Relaxed structures from a DFT study of interstitial H near the interface of amorphous ZrO2 on amorphous Al2O3

They can include metastable forms and reference structures, such as a clean host or a free molecule. Learned potentials proposed many of the starting structures, and made any amorphous part.

A periodic cell (Al104HO316Zr80, charge +1), relaxed in HSE06:
501
Lattice="11 11 0 -11 11 0 0 0 23.5601" pbc="T T T"
Al 3.268 7.131 0.099
Al 3.264 18.133 0.098
O 0.687 4.512 0.155
Zr 0.002 6.562 0.157
O 0.696 15.502 0.156
Zr 0.01 17.549 0.175
Zr 1.099 9.464 0.399
Zr -6.389 13.241 0.439
Zr 4.609 13.221 0.431
Zr 1.094 20.463 0.395
O -1.41 3.085 0.527
O -3.886 7.277 0.467
O 7.102 7.258 0.493
O -1.401 14.075 0.529
O 3.721 5.408 0.56
O -8.724 11.15 0.591
O 2.29 11.146 0.593
O 3.716 16.41 0.564
Zr -2.879 12.771 0.808
Zr 8.11 12.79 0.814
O -0.91 8.288 1.042
Zr -2.964 8.924 1.046
Zr 8.039 8.897 1.059
Zr -6.531 9.975 1.064
Zr 4.465 9.969 1.063
O -0.917 19.272 1.064
O 1.64 7.554 1.278
O 1.644 18.556 1.271
O -6.64 7.758 1.438
O 4.357 7.753 1.444
O -2.427 10.934 1.424
O 8.554 10.939 1.424
O -3.602 5.005 1.593
O -3.595 15.994 1.598
O 0.839 1.951 1.685
O -4.697 9.806 1.747
O 6.299 9.789 1.744
O 0.848 12.942 1.672
Zr -5.687 5.76 1.903
Zr 5.326 5.764 1.906
O 4.344 12.044 2.001
O -6.672 12.057 1.999
O -6.016 14.649 2.015
O 4.977 14.649 2.006
O -0.794 5.859 2.104
O -0.788 16.847 2.113
Zr -0.011 3.82 2.167
Zr -0.006 14.804 2.168
O 0.733 9.819 2.384
O 0.738 20.809 2.386
O -4.055 12.601 2.575
O 6.957 12.623 2.599
O 3.299 9.842 2.715
O -7.698 9.855 2.704
Zr -8.94 11.584 2.768
Zr 2.072 11.587 2.761
O 1.584 4.32 3.11
Zr -0.382 8.064 3.054
O -2.514 8.93 3.1
O 8.488 8.94 3.112
O 1.587 15.315 3.105
Zr -0.353 19.049 3.068
Zr 2.96 7.903 3.262
Zr 2.975 18.919 3.26
Zr -2.732 5.343 3.39
O 3.913 6.111 3.381
O -4.361 6.697 3.38
O 6.645 6.694 3.381
Zr -3.58 10.774 3.437
Zr 7.417 10.775 3.392
Zr -2.719 16.346 3.39
O 3.921 17.125 3.384
O -1.532 3.598 3.56
Zr -5.821 13.352 3.593
Zr 5.172 13.385 3.601
O -1.523 14.605 3.563
O 1.221 7.105 3.929
O 1.257 18.069 3.906
O -7.716 12.573 4.119
O 3.285 12.596 4.107
O -1.937 11.738 4.167
O 9.023 11.694 4.237
O -4.048 14.93 4.211
O 6.942 14.937 4.216
O -1.619 6.951 4.382
O -1.606 17.956 4.386
O -4.946 9.576 4.451
O 6.091 9.603 4.471
O -10.029 11.719 4.471
O 0.977 11.744 4.456
Zr 2.691 4.931 4.617
Zr 2.659 15.98 4.614
O -6.569 14.876 4.716
O 4.409 14.914 4.702
Zr 7.473 7.949 4.875
Zr -3.543 7.953 4.86
O -0.134 8.968 4.958
Zr -2.655 13.499 4.999
Zr 8.342 13.497 5.014
O -0.078 19.956 4.961
O -7.534 8.396 5.147
O -4.514 12.449 5.128
O 3.478 8.355 5.156
O 6.448 12.504 5.178
Zr -0.613 10.846 5.492
Zr 10.399 10.818 5.537
O -2.553 9.698 5.619
O 1.817 3.379 5.675
O -3.479 5.995 5.709
O 8.529 9.587 5.694
O 1.822 14.403 5.668
O -3.464 16.989 5.709
Zr -0.061 7.144 6.033
Zr -8.674 12.392 5.968
Zr 2.332 12.41 5.953
Zr -5.124 15.724 5.988
Zr 5.838 15.756 5.988
O 1.642 5.907 6.141
Zr -6.214 9.465 6.145
Zr 4.795 9.457 6.134
Zr -0.081 18.161 6.077
O 1.622 16.937 6.163
O -0.979 1.928 6.269
O -0.752 5.179 6.304
O -6.857 11.431 6.321
O 4.142 11.415 6.281
O -0.998 12.929 6.258
O -0.767 16.184 6.298
O 4.199 5.88 6.448
O 4.179 16.909 6.468
O -4.487 8.339 6.643
O 6.507 8.33 6.647
O -3.232 3.49 6.686
O -3.259 14.488 6.68
O -9.72 10.868 6.784
O 1.284 10.878 6.75
Zr 0.78 4.142 7.243
O -6.09 14.277 7.217
O 4.893 14.272 7.191
Zr 0.765 15.149 7.229
O 1.145 8.094 7.402
Zr 5.753 12.424 7.41
Zr -2.474 5.268 7.505
O -1.085 10.459 7.544
Zr -5.256 12.427 7.484
Zr -2.469 16.255 7.527
O 1.122 19.105 7.452
Zr 2.93 6.9 7.598
O -1.573 7.312 7.628
Zr -3.186 9.727 7.552
Zr 7.821 9.711 7.577
O 9.928 10.471 7.599
O 7.784 11.814 7.628
O -3.223 11.828 7.672
Zr 2.902 17.915 7.667
O -1.569 18.291 7.665
O 1.608 2.329 7.932
O -5.172 10.365 7.924
O 5.827 10.366 7.902
O 1.578 13.328 7.912
O -4.546 5.287 7.969
O -7.216 8.748 7.965
O 3.795 8.725 7.96
O -4.535 16.304 7.976
Zr -1.438 1.618 8.24
Zr -1.434 12.62 8.238
O -0.944 3.731 8.422
Zr 0.729 9.873 8.392
O -0.964 14.732 8.407
O 1.601 5.502 8.544
O 1.575 16.475 8.543
Zr 0.755 20.883 8.463
O -6.96 12.024 8.934
O 3.991 11.994 8.867
Zr 5.13 15.235 9.024
Zr -5.858 15.262 9.043
O 6.176 13.422 9.199
O -4.81 13.452 9.24
O 4.111 17.073 9.442
O 0.011 0.751 9.522
O -2.366 5.591 9.533
O 4.093 6.106 9.472
O 8.387 9.247 9.477
O -2.616 9.255 9.453
Zr 4.358 10.048 9.509
Zr -6.666 10.052 9.543
O -0.007 11.708 9.489
O -2.355 16.578 9.56
O 3.262 3.652 9.765
O -8.785 10.449 9.799
O 2.2 10.383 9.783
Zr -8.723 12.787 9.793
Zr 2.317 12.818 9.752
O 3.234 14.662 9.758
Zr -1.509 7.45 9.883
Zr -1.5 18.44 9.91
O 0.09 8.709 9.984
O -2.06 2.187 10.102
O -2.018 13.191 10.111
O 0.079 19.723 10.052
O -5.22 8.523 10.175
O 5.792 8.488 10.187
O 2.308 18.418 10.317
Zr 2.181 5.321 10.483
O 2.285 7.397 10.517
Zr 2.151 16.357 10.485
O 0.867 3.737 10.644
Zr -1.384 4.058 10.594
O 5.888 10.96 10.633
O 0.839 14.756 10.648
Zr -1.363 15.062 10.615
O -5.142 10.974 10.692
O -0.353 6.066 11.079
Zr -6.521 7.295 11.09
Zr 4.477 7.314 11.14
Zr -5.395 12.908 11.109
Zr 5.699 12.891 11.095
O 5.634 15.044 11.05
O -5.378 15.063 11.081
O -0.326 17.078 11.097
Zr -3.691 9.624 11.16
Zr 7.31 9.604 11.182
Zr 1.623 9.087 11.449
O 3.73 9.194 11.424
Zr -0.776 11.863 11.422
O 3.784 12.629 11.434
Zr -0.792 0.858 11.454
O -7.326 9.139 11.451
O -7.3 12.629 11.479
O -2.522 7.857 11.571
O -2.523 18.842 11.588
Zr 1.573 19.954 11.582
O 1.358 12.459 11.68
O 1.294 1.453 11.756
O -2.718 11.317 11.911
O 8.243 11.338 11.918
O -2.738 4.476 12.122
O -2.716 15.46 12.131
O -0.821 2.742 12.226
O -4.818 6.575 12.191
O 6.186 6.572 12.229
O 0.009 10.155 12.241
O 3.271 16.918 12.205
Al -4.458 4.846 12.263
O 3.261 5.862 12.257
O -0.783 13.701 12.263
Al -4.434 15.843 12.278
O -0.033 21.12 12.297
Al 0.878 3.192 12.368
Al 0.912 14.168 12.357
Al -0.298 6.245 12.842
Al -8.267 12.235 12.933
Al 2.801 12.227 12.872
O -4.512 13.058 12.923
O 6.504 13.119 12.934
Al -0.192 17.27 12.871
O 1.156 18.458 13.022
Al -3.435 7.359 13.087
O 0.904 7.58 13.11
O -4.01 9.107 13.127
Al -3.401 18.345 13.121
O 0.651 4.797 13.224
O 7.017 9.101 13.159
O 0.709 15.769 13.222
O 2.178 10.497 13.334
O -8.884 10.485 13.416
Al -2.863 12.287 13.505
Al 8.135 12.351 13.5
O 2.194 2.909 13.559
O 2.193 13.836 13.57
O -1.926 6.318 13.687
O -1.855 17.297 13.685
O 4.284 11.65 13.82
O 9.84 11.769 13.841
Al 2.768 17.586 13.815
Al 2.99 6.446 13.902
H 0.645 8.169 13.893
O -6.762 11.665 13.853
O -1.17 11.668 13.906
O -4.375 4.654 14.029
Al 0.381 10.65 14.031
O -4.335 15.604 14.034
Al -2.598 4.562 14.126
O 3.606 8.139 14.098
O -7.449 8.2 14.148
Al -10.676 10.683 14.066
Al -2.55 15.53 14.126
O -2.341 2.838 14.443
Al -7.418 10.028 14.444
Al 3.613 10.008 14.403
Al -5.351 12.514 14.409
Al 5.651 12.542 14.407
O -2.332 13.788 14.42
O 4.494 5.861 14.718
O -3.958 11.426 14.717
O 7.061 11.475 14.704
O 4.405 16.897 14.666
Al -4.137 9.641 14.811
Al 6.895 9.711 14.819
Al 1.504 4.057 14.859
O 6.832 7.318 14.902
O -4.205 7.402 14.908
Al 1.515 15.05 14.852
O 0.252 9.218 15.029
O 0.846 1.194 15.104
Al -0.784 2.12 15.1
Al -0.792 13.065 15.11
Al -6.096 7.565 15.198
Al 4.991 7.573 15.202
O 0.813 12.095 15.172
O 2.007 5.785 15.25
Al -5.5 15.597 15.337
Al 5.414 15.639 15.299
O 1.965 16.794 15.254
O -5.809 9.502 15.432
O 5.218 9.488 15.384
O -0.189 20.643 15.402
O -0.184 3.829 15.505
O 5.231 13.848 15.536
O -0.181 14.789 15.497
O -5.729 13.811 15.575
O -2.72 9.209 15.82
O 8.233 9.183 15.845
O 3.074 10.749 15.934
O -2.593 5.222 15.971
O -7.947 10.781 15.972
O -2.571 16.181 15.975
Al -2.793 7.296 16.095
Al -2.781 18.316 16.1
O 2.377 3.17 16.187
Al -8.825 12.319 16.247
Al 2.197 12.286 16.236
O 2.373 14.143 16.174
O -1.027 7.08 16.393
O -1.017 18.07 16.386
O -1.486 12.231 16.524
O 9.608 12.219 16.499
Al -0.792 5.178 16.62
Al 0.098 8.452 16.573
Al 9.324 10.42 16.557
Al -0.778 16.155 16.615
Al -1.922 10.496 16.695
Al 0.052 19.452 16.687
O 4.383 7.408 16.846
O -6.675 7.378 16.858
Al 2.206 6.21 17.006
Al 2.225 17.219 16.997
O -5.145 15.902 17.087
O 5.842 15.891 17.058
Al -6.679 10.308 17.2
Al 4.35 10.293 17.17
O 1.624 7.882 17.334
Al 5.48 13.422 17.305
O 1.612 18.894 17.349
O 5.266 11.752 17.356
Al -5.526 13.414 17.357
Al -3.377 4.639 17.506
O 0.68 5.472 17.543
O -5.741 11.744 17.478
O 7.225 13.841 17.522
Al -3.363 15.69 17.544
O 0.688 16.472 17.545
O -0.594 9.799 17.622
O -3.798 13.88 17.602
O -3.654 7.182 17.676
O -3.624 18.138 17.689
O 8.024 10.968 17.832
Al -2.527 12.73 17.818
Al 8.485 12.652 17.754
O -0.646 20.696 17.821
O -3.052 11.036 17.942
O 2.474 12.51 17.941
Al 2.507 3.369 17.981
Al -5.398 7.628 18.011
Al 5.641 7.64 18.018
O -8.552 12.528 17.954
Al 2.515 14.353 17.967
O -1.462 4.355 18.107
O 3.166 5.18 18.075
O -1.459 15.356 18.122
O 3.169 16.153 18.061
O -5.484 9.353 18.219
O 5.568 9.37 18.194
O 2.979 10.045 18.391
O -8.052 10.059 18.409
Al 4.871 4.992 18.641
O -6.635 14.173 18.592
O 4.388 14.153 18.579
Al 4.878 15.971 18.63
Al 2.118 8.633 18.86
Al 6.918 10.215 18.929
Al 2.114 19.637 18.888
Al -4.182 10.231 18.991
O 1.135 14.52 19.14
O 1.132 3.536 19.151
Al 0.106 5.033 19.233
O -3.428 5.102 19.242
Al 0.129 16.033 19.235
O -1.916 2.055 19.329
Al -0.326 10.384 19.342
O -3.405 16.123 19.29
O -5.711 6.574 19.359
O 5.291 6.596 19.368
Al 2.667 11.481 19.449
O -1.871 13.073 19.371
Al -0.328 21.367 19.435
Al -3.027 6.935 19.459
Al -8.353 11.494 19.463
Al -2.994 17.941 19.488
O -1.297 6.813 19.659
O -3.373 8.831 19.721
O 7.658 8.814 19.723
O 0.601 8.952 19.733
O 0.839 11.611 19.736
O -1.266 17.822 19.679
Al -2.233 3.828 19.781
O -10.175 11.625 19.767
Al -2.217 14.851 19.817
O 0.657 19.97 19.849
O 1.093 6.222 20.173
O 2.983 7.926 20.197
O 1.121 17.224 20.169
O 3.024 18.913 20.184
O -4.346 11.432 20.334
O 6.668 11.408 20.286
Al 0.963 2.302 20.408
Al 0.97 13.285 20.395
O -1.569 10.767 20.521
O -8.285 12.995 20.479
O 2.722 12.983 20.467
O -5.704 15.437 20.453
O 5.301 15.424 20.454
Al -0.026 7.539 20.58
O 9.417 10.783 20.575
Al -7.071 14.221 20.599
Al 3.939 14.205 20.593
Al 0.002 18.53 20.616
O -0.787 4.216 20.745
Al -2.766 12.276 20.735
Al 8.224 12.275 20.723
O -7.287 10.625 20.772
O 3.715 10.617 20.765
O -0.766 15.236 20.761
Al 2.652 6.308 21.027
Al 2.676 17.302 21.026
O -3.213 14.034 21.067
O 7.786 14.033 21.058
Al -5.32 6.066 21.181
Al 5.683 6.076 21.185
O -3.766 6.932 21.176
O -3.76 17.942 21.199
O 2.938 4.527 21.365
Al -3.787 8.664 21.433
Al 7.216 8.676 21.43
Al -7.069 8.87 21.403
Al 3.928 8.867 21.401
O 2.951 15.516 21.362
Al -5.78 11.285 21.476
Al 5.238 11.265 21.453
O -5.991 13.234 21.627
O 5.025 13.213 21.612
O -5.369 9.355 21.706
O 5.631 9.352 21.695
O -6.708 6.942 21.948
O 4.285 6.95 21.942
Al -4.665 14.454 21.863
Al 6.335 14.452 21.858
O 0.416 2.407 22.116
O 0.424 13.4 22.104
O 0.034 8.051 22.281
Al -1.471 10.603 22.274
Al 9.492 10.628 22.325
O 0.035 19.041 22.317
O -2.515 12 22.485
O 8.433 12.014 22.495
Al -0.693 3.848 22.564
O -4.657 5.06 22.601
O -2.618 9.298 22.584
O 8.369 9.298 22.606
Al -0.68 14.842 22.571
O -4.661 16.061 22.605
O 1.917 6.35 22.681
O 1.922 17.341 22.675
O -1.618 5.493 22.953
O -1.615 16.487 22.965
Al 2.457 4.545 23.135
O -7.91 8.925 23.065
O 3.094 8.924 23.07
O 0.051 10.929 23.052
Al 2.463 15.541 23.129
O 0.021 21.939 23.087
O -5.953 11.344 23.243
O 5.051 11.329 23.231
Al 1.236 1.539 23.514
O 2.735 2.777 23.462
Al -3.291 5.709 23.516
Al 1.244 12.531 23.501
O -4.444 13.672 23.51
O 6.544 13.683 23.516
O 2.742 13.769 23.452
Al -3.289 16.7 23.521

A periodic cell (Al104HO316Zr80, net moment 1 μB), relaxed in HSE06:
501
Lattice="11 11 0 -11 11 0 0 0 23.5601" pbc="T T T"
Al 3.277 7.129 0.089
Al 3.275 18.129 0.089
O 0.697 4.502 0.158
Zr 0.014 6.547 0.175
O 0.696 15.503 0.156
Zr 0.014 17.549 0.173
Zr 1.095 9.459 0.396
Zr -6.384 13.233 0.431
Zr 4.613 13.232 0.432
Zr 1.096 20.461 0.394
O -1.402 3.075 0.527
O -3.886 7.256 0.49
O 7.111 7.254 0.491
O -1.402 14.076 0.524
O 3.726 5.406 0.56
O -8.716 11.146 0.586
O 2.283 11.145 0.588
O 3.724 16.406 0.559
Zr -2.887 12.785 0.806
Zr 8.11 12.787 0.811
Zr -6.531 9.974 1.047
Zr 4.466 9.974 1.048
O -0.912 8.271 1.066
Zr -2.958 8.9 1.056
Zr 8.038 8.898 1.058
O -0.913 19.271 1.064
O 1.649 7.553 1.27
O 1.649 18.554 1.268
O -6.635 7.753 1.432
O 4.364 7.754 1.434
O -2.44 10.938 1.42
O 8.557 10.938 1.42
O -3.592 4.989 1.601
O -3.591 15.989 1.601
O 0.849 1.944 1.684
O -4.7 9.791 1.739
O 6.298 9.791 1.739
O 0.848 12.944 1.682
Zr -5.676 5.761 1.905
Zr 5.326 5.761 1.904
O -6.66 12.054 1.995
O 4.338 12.054 1.997
O -6.016 14.651 2.01
O 4.982 14.651 2.011
O -0.785 5.845 2.115
O -0.784 16.846 2.114
Zr -0.01 3.808 2.174
Zr -0.009 14.809 2.173
O 0.741 9.808 2.386
O 0.743 20.807 2.386
O -4.048 12.62 2.587
O 6.95 12.62 2.59
O -7.694 9.852 2.691
O 3.305 9.851 2.694
Zr -8.934 11.58 2.767
Zr 2.065 11.58 2.767
O 1.581 4.315 3.117
Zr -0.357 8.047 3.072
O -2.513 8.941 3.113
O 8.486 8.941 3.112
O 1.581 15.316 3.115
Zr -0.356 19.047 3.07
Zr 2.975 7.911 3.246
Zr 2.975 18.913 3.245
Zr -2.729 5.341 3.402
O 3.922 6.118 3.38
O -4.353 6.695 3.381
O 6.648 6.696 3.379
Zr -3.589 10.778 3.395
Zr 7.411 10.778 3.396
Zr -2.727 16.341 3.401
O 3.922 17.12 3.38
O -1.531 3.59 3.567
Zr -5.831 13.375 3.602
Zr 5.167 13.377 3.604
O -1.53 14.591 3.566
O 1.256 7.073 3.904
O 1.257 18.073 3.904
O -7.715 12.577 4.116
O 3.283 12.581 4.116
O -1.975 11.694 4.234
O 9.023 11.694 4.235
O -4.056 14.934 4.22
O 6.943 14.935 4.222
O -1.608 6.953 4.39
O -1.608 17.953 4.388
O -4.907 9.605 4.474
O 6.092 9.605 4.474
O -10.028 11.721 4.469
O 0.972 11.721 4.47
Zr 2.665 4.975 4.623
Zr 2.664 15.978 4.623
O -6.589 14.904 4.706
O 4.41 14.908 4.707
Zr -3.53 7.957 4.877
Zr 7.469 7.956 4.876
O -0.084 8.954 4.964
Zr -2.662 13.492 5.018
Zr 8.338 13.493 5.02
O -0.083 19.954 4.962
O -7.517 8.402 5.121
O 3.482 8.396 5.125
O -4.548 12.489 5.161
O 6.45 12.49 5.164
Zr -0.604 10.817 5.537
Zr 10.396 10.817 5.537
O 1.825 3.394 5.673
O -3.474 5.993 5.712
O -2.476 9.593 5.697
O 8.524 9.592 5.694
O 1.824 14.396 5.671
O -3.474 16.993 5.709
Zr -8.678 12.397 5.967
Zr 2.321 12.399 5.967
Zr -5.156 15.751 5.99
Zr 5.841 15.756 5.992
Zr -0.087 7.155 6.082
Zr 4.784 9.459 6.149
Zr -0.087 18.157 6.081
O 1.618 5.931 6.164
Zr -6.215 9.46 6.15
O 1.618 16.933 6.166
O -0.982 1.929 6.272
O -0.77 5.178 6.304
O -6.866 11.422 6.314
O 4.133 11.421 6.307
O -0.982 12.931 6.271
O -0.771 16.18 6.301
O 4.172 5.903 6.462
O 4.172 16.906 6.467
O -3.246 3.486 6.691
O -4.498 8.336 6.652
O 6.502 8.335 6.651
O -3.247 14.487 6.688
O -9.724 10.867 6.78
O 1.276 10.869 6.781
Zr 0.764 4.136 7.236
O -6.099 14.274 7.199
O 4.9 14.273 7.197
Zr 0.762 15.138 7.232
O 1.125 8.1 7.448
Zr -5.253 12.425 7.448
Zr 5.746 12.423 7.442
O 1.124 19.101 7.449
Zr -2.477 5.254 7.526
Zr -2.478 16.256 7.523
Zr -3.188 9.717 7.584
Zr 7.812 9.717 7.58
O -1.077 10.472 7.598
O 9.924 10.47 7.597
O -3.217 11.821 7.641
O 7.781 11.819 7.637
Zr 2.899 6.906 7.668
O -1.571 7.293 7.662
Zr 2.895 17.908 7.678
O -1.572 18.295 7.659
O 1.591 2.322 7.923
O -5.175 10.37 7.926
O 5.823 10.37 7.923
O 1.588 13.325 7.922
O -4.546 5.294 7.969
O -7.215 8.742 7.959
O 3.782 8.741 7.96
O -4.547 16.297 7.967
Zr -1.435 1.616 8.249
Zr -1.433 12.619 8.249
O -0.96 3.732 8.423
O -0.963 14.736 8.421
O 1.58 5.465 8.545
Zr 0.745 9.88 8.458
O 1.58 16.459 8.544
Zr 0.749 20.881 8.461
O -6.977 12.018 8.92
O 4.007 12.012 8.911
Zr -5.868 15.242 9.03
Zr 5.133 15.235 9.028
O -4.814 13.433 9.221
O 6.179 13.425 9.219
O 4.113 6.073 9.444
O 4.12 17.066 9.446
O 0.011 0.738 9.522
O -2.623 9.252 9.479
O 8.376 9.254 9.476
Zr -6.669 10.052 9.54
Zr 4.329 10.053 9.538
O 0.015 11.744 9.521
O -2.374 5.583 9.554
O -2.377 16.589 9.551
O 3.251 3.646 9.762
O -8.788 10.434 9.796
O 2.204 10.423 9.807
Zr -8.722 12.787 9.786
Zr 2.274 12.791 9.784
O 3.251 14.644 9.765
Zr -1.518 7.441 9.916
Zr -1.518 18.445 9.912
O 0.074 8.711 10.04
O 0.074 19.713 10.043
O -2.037 2.183 10.114
O -2.033 13.188 10.114
O -5.218 8.521 10.177
O 5.777 8.518 10.175
O 2.31 7.406 10.334
O 2.314 18.406 10.302
Zr 2.177 5.331 10.483
Zr 2.182 16.335 10.482
O 0.86 3.74 10.649
Zr -1.376 4.061 10.616
O 0.862 14.747 10.645
Zr -1.374 15.073 10.613
O -5.152 10.965 10.694
O 5.849 10.967 10.685
O -0.354 6.071 11.098
Zr -6.512 7.294 11.095
Zr 4.48 7.299 11.1
Zr -5.386 12.904 11.097
Zr 5.615 12.902 11.101
O -5.38 15.058 11.062
O 5.622 15.054 11.062
O -0.359 17.076 11.097
Zr -3.7 9.622 11.191
Zr 7.296 9.621 11.186
O -7.326 9.134 11.448
O 3.679 9.145 11.449
Zr -0.791 0.862 11.46
Zr -0.798 11.88 11.459
O -7.29 12.62 11.468
O 3.71 12.613 11.465
O -2.532 7.86 11.595
Zr 1.576 8.972 11.558
O -2.534 18.863 11.591
Zr 1.572 19.951 11.571
O 1.304 1.448 11.744
O 1.301 12.457 11.749
O -2.756 11.339 11.917
O 8.248 11.332 11.918
O -2.735 4.471 12.126
O -2.736 15.481 12.124
O -0.805 2.741 12.244
O 3.274 5.904 12.206
O -4.812 6.577 12.197
O 6.185 6.581 12.198
O -0.805 13.763 12.238
O 3.272 16.922 12.204
Al -4.452 4.847 12.267
O -0.032 10.128 12.283
Al -4.454 15.85 12.267
O -0.028 21.119 12.29
Al 0.897 3.184 12.368
Al 0.9 14.195 12.366
Al -0.215 6.27 12.866
Al -8.259 12.224 12.922
Al 2.741 12.232 12.922
O -4.53 13.105 12.918
O 6.473 13.096 12.92
Al -0.207 17.287 12.866
O 1.148 7.458 13.021
O 1.152 18.466 13.011
Al -3.428 7.354 13.12
Al -3.428 18.358 13.114
O 0.693 4.784 13.225
O -4.012 9.108 13.161
O 6.984 9.109 13.155
O 0.699 15.797 13.221
O -8.882 10.479 13.408
O 2.115 10.478 13.405
Al 8.118 12.339 13.499
Al -2.885 12.352 13.496
O 2.211 2.887 13.558
O 2.218 13.903 13.553
O -1.877 6.315 13.684
O -1.874 17.325 13.684
Al 2.808 6.559 13.822
O -6.756 11.653 13.841
O 4.24 11.655 13.843
O -1.161 11.792 13.813
O 9.833 11.759 13.838
Al 2.77 17.589 13.812
O -4.366 4.64 14.028
Al 0.317 10.709 14.045
O -4.359 15.646 14.029
Al -2.582 4.563 14.132
O -7.436 8.194 14.139
O 3.576 8.186 14.124
Al -10.676 10.68 14.062
Al -2.576 15.573 14.124
O -2.35 2.828 14.432
Al -7.416 10.02 14.438
Al 3.583 10.017 14.433
Al -5.37 12.538 14.401
Al 5.631 12.534 14.403
O -2.351 13.84 14.433
O 4.419 5.886 14.659
O -3.961 11.471 14.696
O 7.038 11.465 14.701
O 4.399 16.884 14.666
H 0.906 7.901 14.841
Al -4.14 9.7 14.832
Al 6.863 9.695 14.829
Al 1.52 4.057 14.856
O -4.211 7.33 14.904
O 6.797 7.339 14.899
Al 1.523 15.078 14.851
O 0.842 1.187 15.101
Al -0.787 2.119 15.09
O 0.847 12.205 15.087
Al -0.787 13.132 15.087
Al -6.08 7.552 15.19
Al 4.932 7.557 15.187
O 1.994 5.782 15.257
Al -5.567 15.636 15.298
Al 5.422 15.635 15.296
O 1.962 16.821 15.254
O -5.811 9.502 15.427
O 5.19 9.503 15.421
O -0.255 9.707 15.386
O -0.193 20.64 15.395
O -0.181 3.826 15.495
O -5.763 13.845 15.538
O 5.232 13.842 15.537
O -0.178 14.837 15.49
O 8.224 9.184 15.835
O -2.795 9.186 15.852
O -2.581 5.2 15.969
O -7.955 10.769 15.964
O 3.037 10.766 15.959
O -2.576 16.215 15.969
Al -2.81 7.326 16.104
Al -2.797 18.316 16.092
O 2.377 3.16 16.184
Al -8.824 12.312 16.241
Al 2.179 12.32 16.232
O 2.379 14.176 16.178
O -1.045 7.086 16.402
O -1.025 18.086 16.391
Al 9.314 10.421 16.546
O -1.403 12.226 16.482
O 9.599 12.219 16.49
Al -0.785 5.182 16.614
Al 0.081 8.453 16.618
Al -1.679 10.418 16.55
Al -0.774 16.187 16.614
Al 0.051 19.462 16.687
O 4.351 7.378 16.846
O -6.664 7.381 16.854
Al 2.223 6.227 17
Al 2.232 17.236 16.997
O -5.153 15.885 17.061
O 5.84 15.882 17.061
Al -6.656 10.309 17.178
Al 4.334 10.307 17.178
Al -5.513 13.433 17.311
Al 5.48 13.433 17.31
O 1.616 18.911 17.345
O 1.621 7.897 17.366
O -5.733 11.762 17.387
O 5.253 11.762 17.385
Al -3.373 4.652 17.508
O 0.686 5.487 17.542
O 7.226 13.847 17.532
O -3.767 13.851 17.532
Al -3.366 15.657 17.508
O 0.694 16.495 17.547
O -3.656 7.151 17.686
Al -2.511 12.655 17.749
Al 8.48 12.651 17.749
O -3.644 18.159 17.68
O -0.622 9.695 17.797
O -2.97 10.97 17.835
O 8.011 10.969 17.822
O -0.649 20.709 17.815
O 2.448 12.529 17.941
Al 2.513 3.366 17.974
Al -5.389 7.636 18.012
Al 5.619 7.638 18.006
O -8.55 12.524 17.95
Al 2.511 14.371 17.971
O -1.448 4.361 18.113
O 3.169 5.168 18.069
O -1.443 15.368 18.111
O 3.169 16.172 18.069
O -5.449 9.366 18.201
O 5.545 9.367 18.199
O -8.024 10.06 18.406
O 2.968 10.058 18.405
Al 4.878 4.984 18.627
O -6.617 14.164 18.581
O 4.379 14.164 18.583
Al 4.878 15.982 18.629
Al 2.114 8.648 18.892
Al -4.088 10.213 18.92
Al 6.903 10.216 18.919
Al 2.123 19.648 18.884
O 1.138 3.537 19.146
O 1.138 14.536 19.145
Al 0.114 5.041 19.228
Al 0.12 16.04 19.228
O -1.909 2.048 19.323
O -3.416 5.101 19.251
O -1.901 13.055 19.323
O -3.41 16.106 19.251
O -5.713 6.583 19.362
O 5.294 6.585 19.358
Al -0.326 10.364 19.413
Al -0.326 21.372 19.43
Al -3.005 6.93 19.464
Al -8.344 11.493 19.458
Al 2.653 11.493 19.451
Al -3.005 17.936 19.462
O -1.276 6.806 19.679
O -3.337 8.818 19.714
O 7.657 8.822 19.713
O -1.274 17.823 19.673
Al -2.22 3.823 19.778
O -10.167 11.624 19.766
O 0.83 11.622 19.756
Al -2.217 14.828 19.778
O 0.657 19.971 19.839
O 0.653 8.97 19.853
O 1.109 6.219 20.179
O 3.019 7.913 20.187
O 1.11 17.223 20.178
O 3.02 18.914 20.183
O -4.327 11.408 20.282
O 6.669 11.409 20.282
Al 0.971 2.304 20.403
Al 0.967 13.299 20.398
O -5.692 15.432 20.449
O -8.276 12.995 20.472
O 2.72 12.992 20.469
O 5.306 15.429 20.452
Al -0.009 7.529 20.61
O -1.575 10.782 20.565
O 9.422 10.782 20.575
Al -7.054 14.212 20.585
Al 3.942 14.21 20.585
Al -0.005 18.535 20.609
O -0.776 4.207 20.748
Al -2.768 12.272 20.713
Al 8.226 12.271 20.717
O -0.774 15.217 20.747
O -7.282 10.623 20.771
O 3.715 10.623 20.768
Al 2.671 6.301 21.022
Al 2.672 17.302 21.021
O -3.205 14.029 21.051
O 7.792 14.028 21.053
Al -5.313 6.071 21.179
Al 5.689 6.073 21.177
O -3.76 6.938 21.178
O -3.759 17.941 21.178
O 2.957 4.518 21.362
Al -3.777 8.673 21.418
Al 7.221 8.675 21.418
Al -7.063 8.871 21.396
Al 3.935 8.871 21.396
Al -5.757 11.272 21.448
Al 5.239 11.272 21.449
O 2.954 15.518 21.36
O -5.968 13.22 21.604
O 5.028 13.219 21.606
O -5.361 9.353 21.698
O 5.636 9.354 21.699
Al -4.656 14.454 21.847
Al 6.341 14.454 21.849
O -6.704 6.945 21.945
O 4.298 6.944 21.946
O 0.426 2.402 22.115
O 0.423 13.401 22.111
O 0.033 8.035 22.316
Al -1.501 10.623 22.314
Al 9.493 10.626 22.325
O 0.037 19.041 22.313
O -2.56 12.009 22.488
O 8.433 12.01 22.492
Al -0.684 3.841 22.565
O -4.649 5.06 22.598
O -2.625 9.293 22.6
O 8.371 9.293 22.602
Al -0.684 14.842 22.563
O -4.646 16.06 22.595
O 1.928 6.34 22.677
O 1.927 17.341 22.675
O -1.611 5.483 22.961
O -1.611 16.486 22.96
Al 2.466 4.541 23.129
O -7.904 8.924 23.061
O 3.096 8.923 23.062
O 0.026 10.934 23.084
Al 2.464 15.541 23.128
O 0.024 21.936 23.088
O -5.941 11.341 23.227
O 5.055 11.341 23.228
Al 1.244 1.536 23.512
O 2.744 2.772 23.457
Al -3.283 5.694 23.524
Al 1.242 12.534 23.509
O -4.448 13.687 23.508
O 6.548 13.687 23.51
O 2.741 13.771 23.455
Al -3.283 16.694 23.524
